Relaxed surfaces of MoBi6O12 (P21)

Miller indices refer to the conventional cell with roughly a = 12.6 Å, b = 5.6 Å, c = 8.9 Å, beta = 98.1°. A slab's termination, or an adsorbate's site, needn't be the most stable one. Unless it was free, the lattice is the bulk crystal's, which may come from another functional.

A (001) slab (24 Bi, 4 Mo and 48 O atoms), relaxed in r2SCAN:
76
Lattice="5.6105 0 0 0 12.83 0 0 0 34.0449" pbc="T T F"
O 3.358 12.748 7.684
O 1.426 7.61 9.149
Bi 5.557 6.107 9.274
Mo 3.169 12.216 9.292
O 2.314 10.629 9.387
Bi 0.367 9.405 9.682
O 4.774 11.992 10.047
O 2.316 0.648 10.248
O 4.733 7.603 10.448
Bi 2.699 3.277 10.607
O 1.026 5.059 10.757
O 3.89 5.034 10.991
Bi 2.841 7.081 11.582
Bi 0.139 0.902 11.735
O 0.902 9.562 11.683
O 4.136 2.417 12.026
O 1.482 2.769 12.258
Bi 2.49 10.753 12.507
Bi 5.505 4.756 12.658
O 3.464 8.926 12.816
O 1.415 6.261 13.303
O 4.125 6.431 13.288
O 4.439 0.014 13.38
O 1.469 0.249 13.353
Bi 3.019 1.656 13.92
Bi 5.299 8.543 13.969
O 1.422 10.515 14.301
Bi 2.669 6.089 15.027
Bi 0.144 12.125 15.018
O 4.509 10.319 15.157
O 5.243 2.093 15.325
O 3.941 7.776 15.59
O 5.417 4.939 15.655
O 1.338 7.624 15.927
O 2.74 0.321 15.998
O 2.088 3.363 16.099
Mo 0.342 3.385 16.305
Bi 2.827 9.438 16.409
Bi 0.021 7.073 17.635
Mo 3.147 0.296 17.74
O 4.893 0.317 17.946
O 5.545 3.36 18.047
O 4.144 8.887 18.118
O 2.611 11.572 18.39
O 1.136 8.734 18.455
O 2.438 1.588 18.72
O 1.704 6.192 18.888
Bi 2.949 4.386 19.027
Bi 5.474 10.421 19.017
O 4.227 5.996 19.744
Bi 0.214 2.025 20.125
Bi 2.494 7.968 20.076
O 4.274 3.431 20.691
O 1.634 3.667 20.665
O 4.221 10.25 20.742
O 1.32 10.08 20.757
O 0.659 7.585 21.229
Bi 2.7 11.755 21.386
Bi 5.296 5.758 21.538
O 4.288 0.911 21.786
O 1.331 1.264 22.019
Bi 2.944 2.779 22.31
O 3.707 6.949 22.362
Bi 0.036 9.429 22.463
O 1.084 11.477 23.054
O 3.832 11.452 23.288
Bi 5.504 0.403 23.438
O 1.928 8.908 23.597
O 5.122 3.033 23.797
O 1.969 4.519 23.998
Bi 3.172 7.106 24.363
O 5.119 5.882 24.658
Mo 0.364 4.295 24.752
Bi 2.752 10.404 24.771
O 4.231 8.901 24.896
O 0.552 3.762 26.361

A (101) slab (24 Bi, 4 Mo and 48 O atoms), relaxed in r2SCAN:
76
Lattice="5.6105 0 0 0 16.2677 0 0 0 29.4787" pbc="T T F"
Bi 2.513 12.022 7.363
O 1.221 10.334 7.863
O 3.879 10.39 7.888
O 3.64 4.599 7.97
Bi 2.603 8.737 8.592
O 1.135 12.787 8.806
O 3.763 12.827 8.923
Bi 5.364 11.133 9.359
Mo 3.149 4.786 9.597
O 2.164 6.271 9.772
O 2.286 3.337 10.189
Bi 2.817 0.654 10.296
O 4.041 8.896 10.267
O 1.389 9.151 10.342
O 1.285 15.252 10.281
Bi 2.442 13.423 10.537
O 4.599 5 10.647
Bi 0.061 7.38 10.799
O 3.812 15.104 10.897
O 4.516 1.184 11.695
Bi 0.259 2.99 11.832
O 5.349 12.747 11.811
O 1.55 1.093 11.94
Bi 5.609 15.589 12.073
Bi 2.915 9.137 12.233
O 1.392 7.483 12.565
O 4.333 7.478 12.624
O 5.2 10.172 13.112
O 2.002 11.741 13.14
Mo 0.249 11.812 13.232
Bi 3.018 5.379 13.345
O 4.47 3.517 13.519
O 1.571 3.447 13.558
Bi 2.957 1.494 14.16
Bi 0.181 7.568 14.422
O 1.621 15.819 14.585
O 4.361 15.763 14.569
O 5.369 12.693 14.707
O 2.564 9 14.772
O 1.556 5.93 14.91
O 4.426 5.874 14.893
Bi 2.986 14.125 15.057
Bi 0.152 3.931 15.318
O 4.376 1.978 15.921
O 1.664 1.908 15.96
Bi 0.213 0.046 16.133
Mo 3.054 9.88 16.246
O 4.807 9.952 16.339
O 2.395 11.52 16.366
O 1.528 14.215 16.854
O 4.198 14.209 16.914
Bi 0.109 12.556 17.246
Bi 2.804 6.103 17.406
O 4.355 4.332 17.538
Bi 3.065 2.435 17.647
O 2.544 8.946 17.668
O 1.71 4.241 17.784
O 1.007 6.589 18.582
Bi 2.867 14.313 18.68
O 1.794 0.425 18.832
Bi 5.248 8.27 18.941
O 4.195 12.542 19.137
Bi 0.012 4.771 19.183
O 4.09 6.441 19.198
O 1.236 12.797 19.211
O 5.091 2.088 19.29
O 4.969 15.422 19.707
Mo 0.344 0.639 19.882
Bi 2.558 10.56 20.12
O 0.957 8.865 20.556
O 3.94 8.905 20.673
Bi 5.408 12.956 20.887
O 0.834 0.826 21.508
O 1.074 11.303 21.591
O 4.026 11.359 21.615
Bi 5.318 9.671 22.116
